Relaxed surfaces of CoNi2Cu4 (R-3m)

Miller indices refer to the conventional cell with roughly a = 2.5 Å, c = 42.9 Å. A slab's termination, or an adsorbate's site, needn't be the most stable one. Unless it was free, the lattice is the bulk crystal's, which may come from another functional.

A (0001) slab (1 Co, 4 Cu and 2 Ni atoms, net moment 3.2 μB), relaxed in r2SCAN:
7
Lattice="2.4936 0 0 -1.2468 2.1595 0 0 0 26.4186" pbc="T T F"
Cu 0 0 7.099
Cu 0 1.44 9.161
Ni 1.247 0.72 11.219
Co 0 0 13.209
Ni 0 1.44 15.199
Cu 1.247 0.72 17.258
Cu 0 0 19.319

A (0001) slab with H added as an adsorbate (7 Co, 28 Cu, 1 H and 14 Ni atoms, net moment 22 μB), relaxed in r2SCAN with the first 28 atoms held:
50
Lattice="-1.2468 6.4785 0 -6.234 2.1595 0 0 0 26.4186" pbc="T T F"
Cu 0 0 5.849
Cu -3.74 2.16 5.849
Cu -1.247 2.16 5.849
Cu -4.987 4.319 5.849
Cu -2.494 4.319 5.849
Cu -6.234 6.479 5.849
Cu -3.74 6.479 5.849
Cu -2.494 1.44 7.911
Cu -6.234 3.599 7.911
Cu -3.74 3.599 7.911
Cu -1.247 3.599 7.911
Cu -4.987 5.759 7.911
Cu -2.494 5.759 7.911
Cu -6.234 7.918 7.911
Ni -1.247 0.72 9.969
Ni -4.987 2.879 9.969
Ni -2.494 2.879 9.969
Ni -6.234 5.039 9.969
Ni -3.74 5.039 9.969
Ni -1.247 5.039 9.969
Ni -4.987 7.198 9.969
Co 0 0 11.959
Co -3.74 2.16 11.959
Co -1.247 2.16 11.959
Co -4.987 4.319 11.959
Co -2.494 4.319 11.959
Co -6.234 6.479 11.959
Co -3.74 6.479 11.959
Ni -2.496 1.438 13.947
Ni -6.234 3.599 13.942
Ni -4.987 5.761 13.947
Ni -6.232 7.917 13.947
Ni -3.733 3.597 13.954
Ni -1.249 3.607 13.954
Ni -2.499 5.753 13.954
Cu -1.246 0.72 16
Cu -4.988 2.88 16
Cu -2.479 2.873 16.03
Cu -6.234 5.038 16
Cu -3.753 5.03 16.03
Cu -1.248 5.055 16.03
Cu -4.987 7.198 16.007
Cu -0.001 0.004 18.128
Cu -3.721 2.153 18.059
Cu -1.243 2.158 18.128
Cu -4.99 4.316 18.128
Cu -2.494 4.319 18.07
Cu -6.238 6.498 18.059
Cu -3.755 6.465 18.059
H -6.234 3.599 19.086

A (0001) slab with H added as an adsorbate (7 Co, 28 Cu, 1 H and 14 Ni atoms, net moment 21.9 μB), relaxed in r2SCAN with the first 28 atoms held:
50
Lattice="-1.2468 6.4785 0 -6.234 2.1595 0 0 0 26.4186" pbc="T T F"
Cu 0 0 5.849
Cu -3.74 2.16 5.849
Cu -1.247 2.16 5.849
Cu -4.987 4.319 5.849
Cu -2.494 4.319 5.849
Cu -6.234 6.479 5.849
Cu -3.74 6.479 5.849
Cu -2.494 1.44 7.911
Cu -6.234 3.599 7.911
Cu -3.74 3.599 7.911
Cu -1.247 3.599 7.911
Cu -4.987 5.759 7.911
Cu -2.494 5.759 7.911
Cu -6.234 7.918 7.911
Ni -1.247 0.72 9.969
Ni -4.987 2.879 9.969
Ni -2.494 2.879 9.969
Ni -6.234 5.039 9.969
Ni -3.74 5.039 9.969
Ni -1.247 5.039 9.969
Ni -4.987 7.198 9.969
Co 0 0 11.959
Co -3.74 2.16 11.959
Co -1.247 2.16 11.959
Co -4.987 4.319 11.959
Co -2.494 4.319 11.959
Co -6.234 6.479 11.959
Co -3.74 6.479 11.959
Ni -2.496 1.443 13.943
Ni -6.23 3.6 13.943
Ni -2.495 5.755 13.943
Ni -3.74 3.599 13.963
Ni -1.245 3.604 13.952
Ni -4.993 5.757 13.952
Ni -6.23 7.914 13.952
Cu -1.247 0.72 15.983
Cu -4.995 2.876 16.021
Cu -2.487 2.874 16.021
Cu -6.241 5.032 16.019
Cu -3.739 5.047 16.021
Cu -1.25 5.048 16.019
Cu -4.978 7.196 16.019
Cu -0.008 0.004 18.126
Cu -3.763 2.165 18.067
Cu -1.246 2.151 18.126
Cu -4.971 4.336 18.067
Cu -2.487 4.296 18.067
Cu -6.234 6.479 18.062
Cu -3.733 6.483 18.126
H -1.247 0.72 19.093

A (0001) slab with H added as an adsorbate (7 Co, 28 Cu, 1 H and 14 Ni atoms, net moment 21.9 μB), relaxed in r2SCAN with the first 28 atoms held:
50
Lattice="-1.2468 6.4785 0 -6.234 2.1595 0 0 0 26.4186" pbc="T T F"
Cu 0 0 5.849
Cu -3.74 2.16 5.849
Cu -1.247 2.16 5.849
Cu -4.987 4.319 5.849
Cu -2.494 4.319 5.849
Cu -6.234 6.479 5.849
Cu -3.74 6.479 5.849
Cu -2.494 1.44 7.911
Cu -6.234 3.599 7.911
Cu -3.74 3.599 7.911
Cu -1.247 3.599 7.911
Cu -4.987 5.759 7.911
Cu -2.494 5.759 7.911
Cu -6.234 7.918 7.911
Ni -1.247 0.72 9.969
Ni -4.987 2.879 9.969
Ni -2.494 2.879 9.969
Ni -6.234 5.039 9.969
Ni -3.74 5.039 9.969
Ni -1.247 5.039 9.969
Ni -4.987 7.198 9.969
Co 0 0 11.959
Co -3.74 2.16 11.959
Co -1.247 2.16 11.959
Co -4.987 4.319 11.959
Co -2.494 4.319 11.959
Co -6.234 6.479 11.959
Co -3.74 6.479 11.959
Ni -2.497 1.443 13.939
Ni -6.232 3.6 13.94
Ni -4.986 5.759 13.949
Ni -2.495 5.752 13.945
Ni -3.737 3.6 13.959
Ni -1.247 3.602 13.954
Ni -6.234 7.917 13.951
Cu -1.249 0.717 15.981
Cu -4.99 2.879 16.008
Cu -2.478 2.874 16.02
Cu -6.238 5.036 16.005
Cu -3.748 5.04 16.022
Cu -1.248 5.053 16.023
Cu -4.98 7.201 16.006
Cu -3.742 2.158 18.049
Cu -6.233 6.493 18.046
Cu -1.245 2.159 18.111
Cu -4.989 4.323 18.085
Cu -2.495 4.303 18.054
Cu -3.74 6.474 18.082
Cu -1.253 6.476 18.113
H -0.621 1.08 19.182

A (0001) slab with S added as an adsorbate (7 Co, 28 Cu, 14 Ni and 1 S atoms, net moment 22.1 μB), relaxed in r2SCAN with the first 28 atoms held:
50
Lattice="-1.2468 6.4785 0 -6.234 2.1595 0 0 0 26.4186" pbc="T T F"
Cu 0 0 5.849
Cu -3.74 2.16 5.849
Cu -1.247 2.16 5.849
Cu -4.987 4.319 5.849
Cu -2.494 4.319 5.849
Cu -6.234 6.479 5.849
Cu -3.74 6.479 5.849
Cu -2.494 1.44 7.911
Cu -6.234 3.599 7.911
Cu -3.74 3.599 7.911
Cu -1.247 3.599 7.911
Cu -4.987 5.759 7.911
Cu -2.494 5.759 7.911
Cu -6.234 7.918 7.911
Ni -1.247 0.72 9.969
Ni -4.987 2.879 9.969
Ni -2.494 2.879 9.969
Ni -6.234 5.039 9.969
Ni -3.74 5.039 9.969
Ni -1.247 5.039 9.969
Ni -4.987 7.198 9.969
Co 0 0 11.959
Co -3.74 2.16 11.959
Co -1.247 2.16 11.959
Co -4.987 4.319 11.959
Co -2.494 4.319 11.959
Co -6.234 6.479 11.959
Co -3.74 6.479 11.959
Ni -3.743 3.602 13.948
Ni -4.984 5.76 13.948
Ni -2.494 5.755 13.948
Ni -6.234 7.918 13.938
Ni -2.488 1.439 13.954
Ni -6.237 3.604 13.954
Ni -1.25 3.594 13.954
Cu -1.24 0.709 16.023
Cu -4.991 2.871 15.999
Cu -2.506 2.879 16.023
Cu -6.228 5.05 16.023
Cu -3.74 5.039 16.015
Cu -1.237 5.04 15.999
Cu -4.993 7.206 15.999
Cu -1.247 2.16 18.034
Cu -0.054 0.029 18.125
Cu -3.688 2.192 18.125
Cu -4.977 4.308 18.057
Cu -2.489 4.333 18.057
Cu -6.232 6.417 18.125
Cu -3.755 6.475 18.057
S -6.234 7.918 19.747

A (0001) slab with S added as an adsorbate (7 Co, 28 Cu, 14 Ni and 1 S atoms, net moment 22.1 μB), relaxed in r2SCAN with the first 28 atoms held:
50
Lattice="-1.2468 6.4785 0 -6.234 2.1595 0 0 0 26.4186" pbc="T T F"
Cu 0 0 5.849
Cu -3.74 2.16 5.849
Cu -1.247 2.16 5.849
Cu -4.987 4.319 5.849
Cu -2.494 4.319 5.849
Cu -6.234 6.479 5.849
Cu -3.74 6.479 5.849
Cu -2.494 1.44 7.911
Cu -6.234 3.599 7.911
Cu -3.74 3.599 7.911
Cu -1.247 3.599 7.911
Cu -4.987 5.759 7.911
Cu -2.494 5.759 7.911
Cu -6.234 7.918 7.911
Ni -1.247 0.72 9.969
Ni -4.987 2.879 9.969
Ni -2.494 2.879 9.969
Ni -6.234 5.039 9.969
Ni -3.74 5.039 9.969
Ni -1.247 5.039 9.969
Ni -4.987 7.198 9.969
Co 0 0 11.959
Co -3.74 2.16 11.959
Co -1.247 2.16 11.959
Co -4.987 4.319 11.959
Co -2.494 4.319 11.959
Co -6.234 6.479 11.959
Co -3.74 6.479 11.959
Ni -1.243 3.605 13.947
Ni -4.994 5.759 13.947
Ni -6.23 7.912 13.947
Ni -2.493 1.444 13.953
Ni -6.231 3.597 13.953
Ni -3.74 3.599 13.955
Ni -2.497 5.757 13.953
Cu -1.247 0.72 16.023
Cu -4.985 2.864 16.019
Cu -2.481 2.889 16.019
Cu -6.245 5.031 16.008
Cu -3.755 5.045 16.019
Cu -1.248 5.053 16.008
Cu -4.974 7.193 16.008
Cu -6.234 6.479 18.021
Cu -3.733 2.164 18.061
Cu -1.249 2.21 18.138
Cu -4.987 4.31 18.061
Cu -2.501 4.323 18.061
Cu -3.783 6.451 18.138
Cu -7.435 8.615 18.138
S -1.247 0.72 19.77
